Relaxed structures: amorphous SiO2/HfO2 with an oxide layer of 50% Ga and 50% Pr

Each slab has the added oxide between SiO2 below and HfO2 above. Learned potentials melted, quenched and relaxed it. DFT then relaxed only its middle, for up to 12 steps.

A slab (Ga4Hf24O108Pr4Si24), relaxed in r2SCAN:
164
Lattice="10.5 0 0 0 10.5 0 0 0 29" pbc="T T F"
O 6.974 1.133 5.208
O 1.548 0.157 5.432
O 4.211 0.313 5.388
O 9.504 0.503 5.398
O 8.792 3.213 5.397
Si 8.408 1.641 5.796
O 10.424 8.464 5.926
O 9.564 5.928 6.046
Si 5.689 0.572 6.058
Si 2.854 0.858 6.104
Si 0.152 10.073 6.091
O 3.076 2.492 6.179
Si 8.686 4.574 6.343
O 7.142 5.053 6.324
O 6.045 9.573 6.553
Si 9.586 7.378 6.823
O 4.683 4.481 6.941
O 8.088 7.968 6.922
O 5.433 1.809 7.095
Si 4.251 2.934 7.241
O 8.391 1.663 7.431
Si 5.97 5.375 7.388
O 5.741 6.997 7.467
Si 6.633 8.383 7.465
O 2.651 0.529 7.714
O 0.215 10.229 7.727
O 0.504 2.255 7.769
O 9.149 4.119 7.837
Si 9.465 2.589 8.233
Si 1.196 0.878 8.348
O 10.138 7.206 8.356
O 3.826 2.789 8.78
O 6.43 4.784 8.824
O 6.766 9.087 8.908
O 9.412 2.297 9.82
O 1.291 0.738 9.907
Si 10.395 7.209 9.953
O 1.902 3.853 10.132
Si 3.385 3.25 10.247
O 6.642 2.751 10.319
Si 6.143 4.29 10.323
O 1.057 6.176 10.341
O 9.012 6.564 10.442
Si 6.485 9.207 10.527
O 7.204 0.141 10.845
O 4.56 4.242 10.806
O 0.373 8.552 10.782
O 4.958 9.161 11.112
Si 1.139 4.833 11.209
Si 1.771 1.171 11.348
O 3.147 2.007 11.294
O 6.933 5.253 11.334
O 7.217 8.033 11.348
Si 6.976 1.615 11.42
Si 9.68 2.694 11.365
O 10.12 4.229 11.463
Si 7.867 6.575 11.552
O 0.455 1.882 12.052
O 2.681 8.011 12.079
O 8.349 2.188 12.158
Si 1.271 8.798 12.159
O 1.886 10.376 12.271
O 5.687 1.549 12.38
Si 4.291 8.306 12.393
O 4.949 6.858 12.508
O 1.963 4.896 12.552
O 8.539 6.382 13.004
O 0.368 8.806 13.472
Pr 3.857 5.318 13.65
O 4.389 9.095 13.816
Si 5.492 1.583 13.975
Pr 0.51 0.569 14.373
O 5.309 3.232 14.352
O 6.931 0.981 14.537
Si 8.336 6.855 14.527
O 7.395 8.145 14.536
O 4.112 1.042 14.62
O 9.86 2.563 15.071
O 3.514 6.956 15.29
Ga 7.449 9.777 15.313
O 7.877 5.573 15.441
O 9.703 7.052 15.43
Pr 7.573 3.183 15.619
O 2.4 4.104 15.572
O 9.326 9.972 15.672
Hf 3.915 8.883 15.758
Hf 3.748 2.571 15.944
O 1.889 1.534 16.023
Ga 0.076 8.569 15.995
O 1.826 9.194 15.954
Ga 0.723 3.21 16.103
O 5.965 9.727 16.417
O 5.593 2.202 16.682
O 0.131 4.76 17.032
Pr 2.279 6.053 17.138
Hf 9.008 5.968 17.317
O 7.245 4.698 17.618
O 4.271 4.808 17.554
O 0.151 7.498 17.644
O 4.236 7.621 17.639
O 3.81 10.288 17.636
O 7.851 2.129 17.71
O 7.438 7.277 17.823
Hf 5.97 0.68 17.949
O 0.33 2.31 17.857
O 3.416 2.345 17.901
Hf 2.008 0.873 18.193
Hf 5.72 6.065 18.171
Ga 9.267 1.051 18.32
O 0.122 10.294 18.301
O 7.868 10.261 18.415
O 2.121 4.656 19.175
O 9.184 4.809 19.217
Hf 7.43 3.49 19.298
Hf 3.9 3.635 19.321
Hf 3.905 8.82 19.278
Hf 0.387 3.674 19.366
Hf 0.557 8.581 19.367
Hf 7.349 8.601 19.368
O 5.625 9.849 19.495
O 5.74 2.15 19.616
O 2.205 9.901 19.572
O 5.703 4.714 19.67
O 2.199 7.409 19.694
O 5.649 7.354 19.801
O 2.032 2.138 19.866
O 9.176 2.188 19.865
O 9.186 7.816 19.854
O 0.416 3.357 21.462
O 3.908 3.357 21.459
O 7.42 3.355 21.461
O 0.415 8.605 21.454
O 3.912 8.604 21.453
O 7.42 8.605 21.455
O 7.412 6.075 21.65
O 0.413 0.829 21.656
O 3.91 0.828 21.653
O 7.416 0.827 21.651
O 0.412 6.076 21.654
O 3.914 6.077 21.654
Hf 2.162 1.944 21.945
Hf 5.663 1.942 21.938
Hf 9.165 1.946 21.943
Hf 2.162 7.191 21.936
Hf 5.664 7.192 21.938
Hf 9.163 7.193 21.936
Hf 0.412 4.606 23.047
Hf 3.912 4.605 23.045
Hf 7.413 4.608 23.044
Hf 0.413 9.853 23.041
Hf 3.912 9.852 23.04
Hf 7.415 9.856 23.04
O 2.165 3.309 23.421
O 5.66 3.31 23.409
O 9.168 3.311 23.42
O 2.165 8.556 23.41
O 5.664 8.56 23.409
O 9.166 8.559 23.412
O 2.162 0.499 23.471
O 5.664 0.501 23.463
O 9.162 0.503 23.47
O 2.161 5.753 23.468
O 5.664 5.753 23.471
O 9.159 5.754 23.468

A slab (Ga4Hf24O108Pr4Si24), relaxed in r2SCAN:
164
Lattice="10.5 0 0 0 10.5 0 0 0 29" pbc="T T F"
O 3.003 5.303 5.181
O 2.218 7.992 5.215
O 0.328 6.162 5.415
O 0.389 10.054 5.452
O 3.007 0.001 5.744
O 3.948 2.685 5.735
Si 1.937 6.441 5.72
O 8.006 0.011 5.873
O 9.13 8.247 5.941
Si 4.059 4.326 6.027
O 5.602 4.932 5.962
Si 1.809 9.397 5.977
O 8.254 5.712 6.179
Si 9.46 9.825 6.236
Si 9.542 6.713 6.293
Si 3.913 1.186 6.454
O 5.473 0.71 6.61
Si 6.841 5.403 6.959
Si 6.946 0.243 7.116
O 2.064 6.485 7.345
O 3.537 4.511 7.508
O 1.465 8.93 7.54
O 9.767 10.467 7.726
O 6.519 6.773 7.782
O 10.076 6.903 7.819
O 3.166 1.264 7.899
O 7.048 4.171 8.014
O 6.835 9.361 7.986
O 7.665 1.368 8.067
Si 1.074 7.456 8.18
Si 3.18 3.078 8.358
Si 9.141 1.09 8.742
Si 6.793 7.977 8.841
O 1.738 3.505 8.899
O 10.055 2.446 8.977
O 4.229 3.167 9.534
O 5.297 8.251 9.473
Si 7.148 4.342 9.653
O 0.842 7.288 9.757
Si 0.917 2.595 9.934
O 7.965 7.841 9.895
O 6.304 5.666 10.108
O 8.92 0.441 10.269
O 2.031 1.46 10.422
O 8.64 4.488 10.368
O 6.489 3.123 10.507
O 3.112 7.551 10.714
Si 4.455 8.44 10.791
Si 4.934 3.274 10.956
O 4.056 10.018 11.014
Si 1.592 7.734 11.106
O 0.355 3.352 11.245
O 1.261 9.305 11.275
Si 3.243 0.888 11.423
Si 5.729 5.98 11.626
Pr 9.036 6.827 11.598
Si 9.316 3.663 11.692
O 4.355 2.024 11.795
O 4.719 4.679 11.769
Si 8.9 0.746 11.882
O 5.233 7.508 11.899
O 8.52 2.31 12.042
O 0.832 6.938 12.269
O 10.398 0.598 12.463
O 7.052 5.947 12.53
Si 1.169 10.147 12.652
O 2.475 0.596 12.811
O 9.253 4.684 12.9
O 7.977 10.36 12.912
O 1.185 9.188 13.92
O 2.851 6.405 13.971
O 9.267 6.939 14.106
O 5.496 5.048 14.447
Hf 7.658 5.306 14.393
Hf 0.92 7.042 14.436
Si 7.889 0.029 14.591
Si 3.924 5.503 14.793
O 3.253 3.973 14.949
O 9.238 0.803 15.119
O 6.624 0.875 15.11
O 7.84 3.513 15.171
Pr 5.258 2.695 15.542
O 7.856 9.178 15.496
O 0.571 2.538 15.59
Ga 9.258 2.56 15.844
O 0.675 5.523 15.824
Ga 1.675 3.929 15.892
Ga 8.94 7.75 15.908
Pr 1.057 0.04 15.982
O 0.293 8.191 15.964
O 3.466 1.068 16.085
O 7.625 6.324 16.064
O 3.961 6.183 16.23
O 8.911 2.215 17.637
Pr 7.393 0.45 17.68
O 5.481 1.962 17.746
O 2.151 4.331 17.658
O 5.694 4.542 17.73
O 9.145 7.299 17.82
O 9.124 4.731 17.872
O 9.781 10.096 17.907
Hf 3.753 0.72 17.988
Hf 0.382 5.771 18.05
O 1.8 1.654 18.125
Hf 7.377 5.825 18.134
Hf 4.005 5.887 18.141
O 2.138 6.865 18.07
O 5.711 7.075 18.058
O 2.284 9.714 18.114
O 5.127 9.831 18.375
Ga 0.551 0.478 18.936
Hf 2.104 3.22 19.439
Hf 5.656 3.208 19.399
Hf 9.037 3.265 19.393
Hf 9.262 8.559 19.445
O 7.526 9.533 19.448
Hf 2.034 8.258 19.469
Hf 5.833 8.391 19.51
O 0.428 4.388 19.558
O 3.862 4.385 19.588
O 7.334 4.407 19.653
O 3.846 1.811 19.843
O 7.353 1.891 19.844
O 0.321 7.051 19.82
O 7.506 7.061 19.889
O 3.904 7.372 19.878
O 0.198 1.922 20
O 0.484 9.549 20.08
O 2.124 3.023 21.587
O 5.621 3.024 21.583
O 9.122 3.026 21.584
O 2.124 8.271 21.57
O 5.628 8.275 21.57
O 9.131 8.272 21.568
O 2.126 0.496 21.774
O 5.624 0.498 21.778
O 9.127 0.498 21.772
O 2.127 5.742 21.77
O 5.626 5.745 21.762
O 9.126 5.744 21.768
Hf 3.876 6.861 22.049
Hf 7.376 6.862 22.048
Hf 0.376 1.612 22.066
Hf 3.875 1.613 22.07
Hf 7.376 1.613 22.067
Hf 0.377 6.859 22.05
Hf 2.126 4.277 23.169
Hf 5.625 4.28 23.164
Hf 9.124 4.278 23.166
Hf 2.125 9.52 23.158
Hf 5.626 9.522 23.16
Hf 9.128 9.521 23.156
O 0.371 2.979 23.541
O 3.877 2.982 23.544
O 7.373 2.984 23.54
O 0.376 8.223 23.526
O 3.879 8.228 23.521
O 7.378 8.229 23.521
O 0.376 0.165 23.588
O 3.872 0.169 23.593
O 7.379 0.17 23.588
O 0.376 5.421 23.584
O 3.877 5.426 23.584
O 7.373 5.427 23.582

A slab (Ga4Hf24O108Pr4Si24), relaxed in r2SCAN:
164
Lattice="10.5 0 0 0 10.5 0 0 0 29" pbc="T T F"
O 2.867 2.865 5.343
O 5.545 3.432 5.309
O 0.218 3.483 5.304
O 0.972 0.906 5.441
O 7.656 1.917 5.378
O 0.403 8.743 5.498
O 8.999 10.304 5.497
O 10.279 6.094 5.615
O 8.203 4.44 5.714
Si 1.363 2.436 5.831
Si 7.058 3.302 5.926
O 2.228 7.192 6.027
Si 0.024 10.211 6.019
Si 9.795 4.607 6.065
Si 7.805 0.562 6.243
Si 4.264 2.882 6.189
Si 0.621 7.326 6.238
O 6.435 10.212 6.239
O 4.045 9.175 6.488
O 4.459 1.349 6.717
Si 3.308 7.849 7.036
Si 5.028 10.358 7.021
O 4.31 6.599 7.326
O 4.238 3.925 7.446
O 1.403 2.57 7.453
O 6.815 3.069 7.497
O 10.083 4.404 7.676
O 0.079 10.281 7.657
O 8.265 0.832 7.788
O 0.199 7.421 7.822
O 2.075 5.135 7.858
Si 3.682 5.298 8.08
Si 1.043 3.939 8.253
O 2.537 8.238 8.425
O 5.268 10.115 8.6
Si 9.358 0.05 8.709
Si 6.928 3.369 9.091
Si 1.131 7.779 9.121
O 6.474 4.92 9.37
O 4.049 5.556 9.618
O 5.954 7.587 9.64
O 8.658 9.375 9.584
O 9.904 1.148 9.719
O 5.992 2.169 9.713
O 1.524 3.457 9.749
Si 5.001 0.942 9.815
O 3.496 1.468 9.831
O 8.334 3.275 9.825
O 0.613 9.024 10.012
Si 5.542 5.991 10.106
O 1.095 6.568 10.201
Si 5.13 8.832 10.248
Si 2.39 2.412 10.702
Si 9.688 8.998 10.822
O 5.418 10.287 10.919
O 9.897 4.889 11.097
O 3.946 8.165 11.094
Si 10.279 1.176 11.288
O 1.359 1.344 11.321
O 9.368 7.514 11.318
Si 8.798 3.722 11.357
Si 0.005 6.321 11.416
O 5.458 6.077 11.708
O 3.203 3.105 11.891
O 9.767 10.223 11.885
O 9.53 2.405 11.975
O 7.621 4.212 12.273
Si 4.289 7.09 12.355
O 3.038 6.145 12.658
O 0.546 6.492 12.913
O 1.928 10.21 13.384
O 4.933 7.815 13.572
Ga 3.038 3.292 13.704
Si 1.843 5.963 13.75
O 1.621 4.398 14.081
Pr 6.585 4.833 14.193
O 4.671 3.748 14.351
Ga 0.506 10.321 14.492
Ga 3.101 0.195 14.66
O 9.808 9.043 14.877
O 4.86 0.141 15.023
O 10.466 1.453 15.062
O 2.69 2.038 15.086
O 2.16 6.737 15.137
O 6.527 6.611 15.591
Pr 4.992 8.394 15.767
O 2.224 9.769 16.024
Pr 4.974 2.266 16.233
O 7.103 3.391 16.187
O 10.024 6.265 16.328
Ga 10.254 8.184 16.331
Hf 0.931 2.482 16.382
Hf 1.38 6.017 16.878
O 2.151 4.135 17.013
O 9.948 3.476 17.462
Pr 7.737 6.43 17.458
O 6.613 0.972 17.639
O 1.104 7.966 17.67
O 6.464 8.503 17.661
O 1.336 1.152 17.754
O 3.821 8.157 17.849
O 9.105 8.42 17.793
O 3.965 0.809 17.875
Hf 7.945 2.636 17.881
O 4.652 4.147 18.01
Hf 2.556 9.836 18.045
O 9.165 0.922 18.053
Hf 7.754 9.93 18.375
O 7.87 4.506 18.734
O 1.174 5.607 18.905
Hf 2.808 4.205 19.065
Hf 10.013 4.428 19.431
O 6.296 6.475 19.378
Hf 5.171 8.146 19.358
Hf 5.149 1.037 19.477
Hf 0.144 1.206 19.463
O 6.486 2.596 19.489
Hf 10.376 8.133 19.48
O 1.094 9.806 19.52
O 1.143 3.036 19.609
Hf 5.771 4.533 19.606
O 6.354 9.846 19.798
O 3.792 5.798 19.929
O 9.341 6.363 19.886
O 3.809 9.742 19.936
O 9.148 2.622 19.974
O 3.878 2.719 20.016
O 9.065 9.613 19.983
O 5.061 0.951 21.595
O 10.312 0.952 21.596
O 5.063 4.453 21.597
O 10.313 4.453 21.598
O 5.063 7.952 21.597
O 10.313 7.952 21.596
O 7.784 0.95 21.79
O 2.534 0.95 21.791
O 2.534 4.448 21.792
O 7.785 4.449 21.792
O 2.535 7.947 21.792
O 7.784 7.949 21.792
Hf 3.648 2.699 22.08
Hf 8.9 2.699 22.08
Hf 3.649 6.199 22.081
Hf 8.899 6.2 22.08
Hf 3.647 9.699 22.079
Hf 8.898 9.699 22.079
Hf 1.062 0.948 23.18
Hf 6.311 0.948 23.18
Hf 1.062 4.447 23.182
Hf 6.313 4.447 23.181
Hf 1.063 7.946 23.181
Hf 6.312 7.947 23.18
O 2.208 2.698 23.605
O 5.017 2.701 23.552
O 7.458 2.697 23.604
O 10.266 2.701 23.554
O 2.207 6.195 23.605
O 5.016 6.202 23.555
O 7.457 6.197 23.604
O 10.266 6.203 23.556
O 2.208 9.697 23.602
O 5.016 9.703 23.553
O 7.458 9.697 23.603
O 10.267 9.701 23.553

A slab (Ga4Hf24O108Pr4Si24), relaxed in r2SCAN:
164
Lattice="10.5 0 0 0 10.5 0 0 0 29" pbc="T T F"
O 1.528 5.65 5.26
O 10.086 7.745 5.359
O 7.409 8.107 5.447
O 4.692 8.739 5.4
O 2.846 0.21 5.508
O 0.362 1.265 5.535
O 2.357 2.89 5.461
O 3.949 4.829 5.884
Si 0.961 7.053 5.941
O 2.122 8.178 5.879
O 8.904 10.155 5.928
Si 1.901 1.433 6.023
Si 2.369 4.428 6.014
Si 8.849 8.543 6.08
Si 3.306 9.261 6.107
O 8.444 2.309 6.16
O 6.804 4.389 6.173
Si 5.981 8.136 6.211
Si 9.491 1.085 6.38
Si 5.364 5.053 6.654
O 5.612 6.641 6.694
Si 8.04 3.655 6.984
O 9.398 4.539 7.235
O 1.598 4.3 7.47
O 0.579 6.617 7.458
O 6.166 9.104 7.518
O 1.927 1.31 7.656
O 8.875 8.168 7.654
O 3.611 9.394 7.706
O 9.86 1.13 7.967
Si 0.256 5.11 7.973
O 5.057 4.369 8.085
O 7.438 3.297 8.461
Si 4.966 9.235 8.597
Si 0.757 1.27 8.772
Si 6.162 4.035 9.22
Si 8.956 8.364 9.221
O 4.656 7.924 9.534
O 0.249 5.315 9.573
O 10.48 8.027 9.615
O 8.573 9.864 9.662
O 5.394 10.387 9.659
O 1.057 10.451 9.687
O 0.863 2.516 9.855
O 6.186 5.487 9.937
O 7.947 7.339 9.931
O 2.245 6.839 10.203
Si 0.643 6.723 10.296
O 5.74 2.977 10.364
O 8.462 4.768 10.636
Si 7.503 6.01 10.722
Si 3.498 7.736 10.679
O 3.204 3.187 10.926
O 3.005 9.264 10.97
Si 5.752 0.098 11.221
Si 1.645 10.134 11.177
Si 8.672 10.403 11.196
Si 1.749 2.555 11.258
O 7.251 0.701 11.443
O 9.771 0.972 11.534
Si 4.63 2.742 11.508
O 2.033 1.064 11.819
O 0.021 6.838 11.789
O 4.752 1.17 11.893
Pr 9.102 3.159 11.95
O 4.103 7.019 11.994
O 8.776 9.017 12.077
O 7.12 6.433 12.27
O 0.835 9.261 12.287
O 5.746 9.365 12.277
O 1.033 3.43 12.411
Ga 5.708 7.548 12.603
Si 10.118 8.222 12.568
O 4.909 3.504 12.901
O 9.575 4.926 13.375
O 7.472 3.366 13.758
O 9.811 7.814 14.099
Si 5.863 3.362 14.211
Hf 0.728 4.387 14.284
O 1.7 6.231 14.334
O 5.739 7.667 14.44
Pr 7.895 5.808 14.626
Pr 6.047 10.088 14.688
O 8.234 0.236 14.773
O 10.114 2.745 14.948
O 5.883 1.951 15.014
O 5.656 4.758 14.988
Pr 3.888 6.376 15.3
Hf 8.333 2.226 15.384
Hf 0.55 7.321 15.64
O 2.286 4.208 15.835
O 9.996 5.498 15.794
O 2.3 8.297 16.059
Ga 8.785 9.924 16.41
O 7.922 3.868 16.514
O 9.981 8.648 16.673
O 7.061 9.286 16.72
O 8.523 1.134 17.202
O 1.357 0.351 17.438
O 4.514 0.204 17.504
O 4.173 5.486 17.498
O 4.557 8.132 17.465
O 0.975 6.101 17.599
O 7.923 6.055 17.623
Hf 2.81 9.486 17.584
Hf 9.643 4.714 17.687
Hf 2.414 4.44 17.763
O 0.577 3.347 18.143
Ga 6.852 4.36 18.149
Ga 5.876 9.4 18.085
O 6.021 2.737 18.529
O 2.997 2.736 18.674
O 8.443 3.521 18.929
Hf 1.116 1.508 18.961
Hf 4.436 6.781 19.024
Hf 4.52 1.54 19.077
Hf 7.994 1.62 19.083
O 2.551 8.169 19.067
Hf 8.03 7.203 19.244
Hf 0.803 7.206 19.281
O 9.659 8.303 19.334
O 6.242 8.1 19.361
O 6.324 0.316 19.492
O 6.164 5.51 19.52
O 2.795 0.334 19.604
O 9.781 0.769 19.575
O 2.7 5.609 19.613
O 9.753 5.708 19.559
O 0.993 1.519 21.234
O 4.494 1.517 21.236
O 7.996 1.52 21.235
O 0.996 6.767 21.233
O 4.495 6.768 21.231
O 7.994 6.77 21.233
O 0.999 4.241 21.43
O 4.497 4.241 21.43
O 7.997 4.242 21.429
O 1.001 9.492 21.431
O 4.497 9.491 21.431
O 7.997 9.493 21.43
Hf 2.749 0.106 21.721
Hf 6.247 0.106 21.72
Hf 9.749 0.106 21.718
Hf 2.748 5.356 21.718
Hf 6.247 5.356 21.717
Hf 9.748 5.356 21.716
Hf 0.997 2.769 22.819
Hf 4.497 2.771 22.82
Hf 7.997 2.771 22.819
Hf 0.998 8.019 22.818
Hf 4.497 8.018 22.818
Hf 7.996 8.02 22.817
O 2.745 1.478 23.19
O 6.247 1.478 23.19
O 9.747 1.474 23.191
O 2.748 3.919 23.247
O 6.248 3.918 23.245
O 9.747 3.915 23.241
O 2.749 6.727 23.187
O 6.245 6.726 23.188
O 9.746 6.724 23.188
O 2.748 9.168 23.249
O 6.247 9.167 23.246
O 9.748 9.164 23.241

A slab (Ga4Hf24O108Pr4Si24), relaxed in r2SCAN:
164
Lattice="10.5 0 0 0 10.5 0 0 0 29" pbc="T T F"
O 2.196 9.582 5.163
O 3.457 1.497 5.303
O 4.907 9.695 5.322
O 2.229 6.995 5.448
O 3.56 4.339 5.545
O 10.252 8.343 5.679
Si 3.481 10.419 5.733
Si 1.383 8.343 5.882
O 7.583 8.795 5.933
Si 3.714 2.834 6.232
Si 2.72 5.62 6.212
O 10.402 2.577 6.443
Si 6.082 9.27 6.398
O 9.355 0.16 6.518
O 1.267 4.969 6.533
Si 9.071 9.065 6.589
O 5.261 2.635 6.753
O 6.335 0.138 7.213
Si 0.986 3.529 7.207
Si 9.438 1.567 7.299
O 2.467 2.821 7.329
O 5.471 8.047 7.262
O 3.37 10.364 7.374
O 7.912 2.169 7.452
O 3.667 6.087 7.458
O 1.453 8.596 7.488
Si 6.341 1.71 7.569
O 9.073 8.654 8.178
Si 4.519 7.212 8.271
Si 2.511 9.425 8.392
O 0.241 3.894 8.58
O 10.253 1.353 8.693
O 9.43 6.233 8.919
O 3.45 8.221 8.982
O 5.921 1.883 9.129
Si 9.409 7.77 9.438
O 5.307 6.475 9.463
O 1.675 10.254 9.496
Si 10.28 4.983 9.626
Si 0.427 0.696 9.999
O 0.304 8.039 10.239
O 7.092 4.872 10.432
O 1.031 5.606 10.46
O 8.224 8.299 10.463
Si 6.385 1.621 10.648
O 9.531 4.111 10.733
O 9.677 0 10.82
O 6.902 0.082 10.762
Si 5.818 5.792 10.841
O 1.146 1.792 10.925
O 7.685 2.427 11.131
Si 8.254 9.809 11.208
Si 8.073 3.977 11.366
O 4.694 4.747 11.448
Si 0.572 6.881 11.366
O 5.152 2.082 11.617
O 6.296 6.851 11.951
O 9.665 6.651 12.114
Si 4.614 3.42 12.386
O 1.763 7.133 12.428
Ga 7.97 7.367 12.422
Ga 1.484 2.518 12.47
O 8.12 9.311 12.742
O 3.074 3.176 12.911
O 8.041 4.381 12.904
O 0.221 2.425 13.7
O 5.383 3.686 13.804
Si 1.673 6.789 14.002
O 7.994 7.232 14.28
O 8.131 1.588 14.373
O 1.677 5.22 14.421
O 0.306 7.498 14.586
Si 9.721 1.678 14.721
O 2.813 7.738 14.705
Pr 7.51 3.79 14.925
O 3.283 0.488 15.048
O 10.132 0.163 15.086
Si 9.339 6.925 15.091
Pr 7.752 9.728 15.278
O 9.479 5.343 15.438
Pr 3.879 3.976 15.559
Pr 1.554 9.749 15.901
O 9.667 2.724 16.029
O 5.555 9.854 15.973
Si 4.501 0.553 16.094
Ga 3.765 7.194 16.145
O 2.018 2.944 16.232
Hf 0.709 4.521 16.231
O 5.329 2.001 16.283
O 5.306 6.289 16.327
O 9.132 7.895 16.36
O 2.461 5.801 16.713
O 3.3 8.513 17.425
O 8.043 0.407 17.506
O 3.596 0.579 17.555
O 0.591 0.785 17.815
O 7.412 3.058 17.936
O 0.256 5.911 17.854
O 7.598 5.852 17.898
O 4.032 3.383 18.022
O 0.544 8.529 18.029
Hf 9.241 1.91 18.092
O 0.455 3.374 18.066
O 7.381 8.405 18.085
Hf 2.207 2.11 18.224
Ga 5.691 2.239 18.239
Hf 5.912 6.976 18.245
Hf 9.148 7.262 18.311
Hf 2.031 7.062 18.41
O 3.978 6.442 18.633
O 5.7 0.558 19.13
Hf 3.909 9.799 19.311
Hf 7.472 9.963 19.323
Hf 7.51 4.493 19.488
Hf 0.492 9.95 19.498
Hf 0.316 4.639 19.614
Hf 3.975 4.693 19.614
O 2.29 0.534 19.678
O 9.247 0.572 19.689
O 5.889 5.681 19.787
O 9.169 5.788 19.848
O 5.538 8.545 19.792
O 2.24 3.214 19.944
O 9.196 3.189 19.9
O 2.031 5.692 19.861
O 2.28 8.496 19.937
O 9.23 8.545 19.903
O 5.715 3.219 19.951
O 0.457 4.379 21.613
O 3.956 4.378 21.614
O 7.458 4.38 21.613
O 0.457 9.627 21.595
O 3.953 9.626 21.595
O 7.455 9.627 21.597
O 0.458 1.856 21.804
O 3.961 1.853 21.803
O 7.46 1.855 21.805
O 0.457 7.101 21.796
O 3.958 7.101 21.798
O 7.458 7.101 21.797
Hf 2.21 2.97 22.099
Hf 5.709 2.97 22.1
Hf 9.209 2.971 22.099
Hf 2.208 8.218 22.08
Hf 5.708 8.218 22.079
Hf 9.208 8.217 22.08
Hf 0.459 0.381 23.183
Hf 3.959 0.379 23.183
Hf 7.46 0.381 23.184
Hf 0.458 5.637 23.192
Hf 3.957 5.638 23.193
Hf 7.457 5.638 23.194
O 2.209 9.592 23.548
O 5.707 9.592 23.546
O 9.211 9.59 23.547
O 2.209 1.531 23.619
O 5.711 1.53 23.622
O 9.209 1.53 23.621
O 2.206 4.345 23.568
O 5.708 4.346 23.568
O 9.206 4.345 23.569
O 2.207 6.787 23.613
O 5.707 6.788 23.615
O 9.207 6.787 23.615

A slab (Ga4Hf24O108Pr4Si24), relaxed in r2SCAN:
164
Lattice="10.5 0 0 0 10.5 0 0 0 29" pbc="T T F"
O 2.8 1.732 5.196
O 3.78 4.45 5.289
O 2.109 9.531 5.428
O 5.702 6.305 5.544
O 2.849 6.98 5.621
Si 4.111 5.93 5.94
Si 3.501 2.99 5.978
O 8.087 7.658 6.014
Si 2.239 0.499 6.126
O 0.204 7.961 6.326
Si 1.842 8.138 6.27
O 8.111 5.045 6.417
Si 7.133 6.383 6.416
O 4.866 2.257 6.468
O 9.102 10.183 6.532
O 0.777 1.049 6.553
O 8.94 2.442 6.841
Si 9.228 8.556 6.784
Si 9.775 1.052 7.141
O 2.535 3.349 7.243
O 3.264 0.193 7.408
Si 8.142 3.76 7.442
O 4.159 5.885 7.564
O 6.579 3.515 7.72
O 2.259 8.384 7.839
Si 5.511 2.351 7.942
O 6.653 6.576 7.958
O 4.837 8.443 7.972
Si 3.508 9.333 8.302
Si 5.133 6.892 8.407
O 8.918 8.432 8.374
O 6.283 1.079 8.588
O 9.939 0.973 8.76
Si 2.794 3.078 8.812
O 4.367 2.756 9.011
O 8.663 4.085 8.953
O 1.748 2.004 9.378
O 2.52 4.439 9.667
O 3.393 9.8 9.833
O 4.931 6.569 9.924
Si 9.042 7.894 9.931
Si 0.342 1.513 9.984
Si 6.605 1.175 10.197
O 9.794 6.464 10.204
Si 8.551 3.466 10.429
O 7.042 2.75 10.541
O 10.12 8.871 10.638
O 9.832 2.54 10.714
O 7.631 7.894 10.712
O 7.794 0.307 10.832
O 5.253 0.756 11.004
O 0.796 0.519 11.163
Si 2.458 4.872 11.25
Si 4.167 10.069 11.226
Si 4.442 6.949 11.402
O 2.915 6.467 11.491
O 8.648 4.609 11.553
O 0.87 4.842 11.634
Si 9.956 5.643 11.612
O 4.725 8.571 11.598
Si 0.1 9.75 11.854
O 3.5 4.002 12.09
Ga 6.858 7.873 12.348
O 3.241 0.052 12.448
O 5.586 6.356 12.37
Si 7.854 0.272 12.51
Pr 5.697 3.779 12.748
O 9.37 10.195 12.816
O 1.153 9.05 12.905
O 9.817 6.486 12.974
O 6.754 9.683 12.972
O 7.554 1.747 13.066
Si 2.466 9.725 13.614
O 7.399 7.509 14.042
O 7.319 4.731 14.17
O 3.533 8.852 14.475
Ga 10.072 5.851 14.672
O 5.489 2.927 14.82
O 1.806 0.087 14.882
O 10.147 4.002 14.915
Si 7.14 6.138 14.913
Pr 8.126 2.515 15.184
O 8.406 0.03 15.317
O 5.705 6.418 15.625
O 0.83 6.819 15.598
Pr 10.261 9.22 15.556
Pr 6.511 9.323 15.555
O 8.545 6.293 15.808
O 4.857 0.479 15.936
Ga 3.342 10.04 15.93
Ga 0.585 3.819 16.436
Hf 4.952 2.478 16.619
O 6.884 2.174 17.114
O 2.1 4.556 17.07
O 10.494 2.404 17.417
O 4.517 4.335 17.392
O 3.09 2.154 17.547
O 3.253 7.158 17.535
O 10.064 7.757 17.539
Hf 5.141 6.272 17.588
Hf 1.366 6.458 17.562
O 6.841 7.561 17.568
O 2.82 9.896 17.631
O 0.051 10.257 17.586
O 10.117 5.029 17.711
O 6.999 5.079 17.659
O 6.926 10.034 17.734
Hf 8.531 6.413 17.998
Hf 1.501 1.086 18.172
Hf 6.939 1.105 18.923
Hf 3.168 3.823 19.017
O 5.384 2.499 19.125
Hf 3.158 8.697 19.224
Hf 10.179 9.046 19.202
O 8.345 2.627 19.329
Hf 10.129 3.621 19.267
Hf 6.695 4.02 19.276
O 1.394 7.784 19.259
O 4.948 7.75 19.255
Hf 6.705 8.742 19.283
O 1.448 2.58 19.533
O 1.678 5.125 19.542
O 8.535 7.795 19.528
O 4.99 5.14 19.674
O 8.581 5.133 19.72
O 5.369 10.378 19.729
O 8.485 10.391 19.739
O 1.531 10.309 19.752
O 3.312 3.927 21.346
O 6.812 3.926 21.348
O 10.312 3.928 21.35
O 3.313 9.175 21.347
O 6.812 9.176 21.348
O 10.311 9.177 21.346
O 3.313 1.203 21.542
O 6.813 1.204 21.544
O 10.312 1.204 21.544
O 3.313 6.454 21.544
O 6.814 6.453 21.544
O 10.314 6.455 21.54
Hf 1.562 0.091 21.829
Hf 5.063 0.09 21.831
Hf 8.561 0.092 21.831
Hf 1.562 5.341 21.832
Hf 5.062 5.341 21.832
Hf 8.563 5.34 21.831
Hf 3.313 2.676 22.93
Hf 6.812 2.678 22.932
Hf 10.313 2.677 22.932
Hf 3.313 7.927 22.931
Hf 6.814 7.926 22.931
Hf 10.313 7.926 22.93
O 1.566 3.971 23.304
O 5.059 3.971 23.305
O 8.559 3.973 23.306
O 1.561 9.221 23.302
O 5.062 9.221 23.304
O 8.561 9.221 23.304
O 1.562 1.53 23.354
O 5.062 1.53 23.356
O 8.563 1.532 23.356
O 1.562 6.78 23.356
O 5.063 6.78 23.356
O 8.565 6.78 23.356
